Relaxed crystal structures

CsTlO (C2/m), relaxed in r2SCAN:
{"group": "C2/m", "cell": {"a": 14.282, "b": 3.785, "c": 6.616, "beta": 106.45}, "sites": [["Cs", "4i", 0.1221, 0, 0.3424], ["Tl", "4i", 0.3499, 0, 0.1409], ["O", "4i", 0.2482, 0, 0.7967]]}

KTlO (C2/m), relaxed in r2SCAN:
{"group": "C2/m", "cell": {"a": 12.981, "b": 3.622, "c": 6.253, "beta": 106.81}, "sites": [["K", "4i", 0.1299, 0, 0.3476], ["Tl", "4i", 0.3621, 0, 0.1517], ["O", "4i", 0.2504, 0, 0.7837]]}

KNaO (P4/nmm), relaxed in r2SCAN:
{"group": "P4/nmm", "origin": 2, "cell": {"a": 3.966, "c": 6.176}, "sites": [["Na", "2a", 0.75, 0.25, 0], ["K", "2c", 0.25, 0.25, 0.6352], ["O", "2c", 0.25, 0.25, 0.2064]]}

RbKO (F-43m), relaxed in r2SCAN:
{"group": "F-43m", "cell": {"a": 6.565}, "sites": [["O", "4a", 0, 0, 0], ["K", "4c", 0.25, 0.25, 0.25], ["Rb", "4d", 0.75, 0.75, 0.75]]}

RbKO (Pnma), relaxed in r2SCAN:
{"group": "Pnma", "cell": {"a": 7.144, "b": 4.414, "c": 8.093}, "sites": [["O", "4c", 0.2641, 0.25, 0.103], ["K", "4c", 0.1424, 0.25, 0.4215], ["Rb", "4c", 0.0245, 0.25, 0.8305]]}

CsRbO (Pnma), relaxed in r2SCAN:
{"group": "Pnma", "cell": {"a": 7.466, "b": 4.936, "c": 8.515}, "sites": [["O", "4c", 0.2581, 0.25, 0.0964], ["Rb", "4c", 0.1318, 0.25, 0.4141], ["Cs", "4c", 0.0361, 0.25, 0.8399]]}

RbKO (P-62m), relaxed in r2SCAN:
{"group": "P-62m", "cell": {"a": 7.08, "c": 4.393}, "sites": [["Rb", "3g", 0.5944, 0, 0.5], ["K", "3f", 0.2644, 0, 0], ["O", "2c", "1/3", "2/3", 0], ["O", "1b", 0, 0, 0.5]]}

RbKO (P4/nmm), relaxed in r2SCAN:
{"group": "P4/nmm", "origin": 2, "cell": {"a": 4.452, "c": 6.715}, "sites": [["K", "2a", 0.75, 0.25, 0], ["Rb", "2c", 0.25, 0.25, 0.6204], ["O", "2c", 0.25, 0.25, 0.2252]]}

CsKO (P4/nmm), relaxed in r2SCAN:
{"group": "P4/nmm", "origin": 2, "cell": {"a": 4.623, "c": 6.842}, "sites": [["K", "2a", 0.75, 0.25, 0], ["Cs", "2c", 0.25, 0.25, 0.6192], ["O", "2c", 0.25, 0.25, 0.2169]]}

RbKO (P4/nmm), relaxed in r2SCAN:
{"group": "P4/nmm", "origin": 2, "cell": {"a": 4.581, "c": 13.168}, "sites": [["Rb", "2a", 0.75, 0.25, 0], ["O", "2c", 0.25, 0.25, 0.1315], ["K", "4f", 0.75, 0.25, 0.248], ["O", "2c", 0.25, 0.25, 0.6393], ["Rb", "2c", 0.25, 0.25, 0.4403]]}
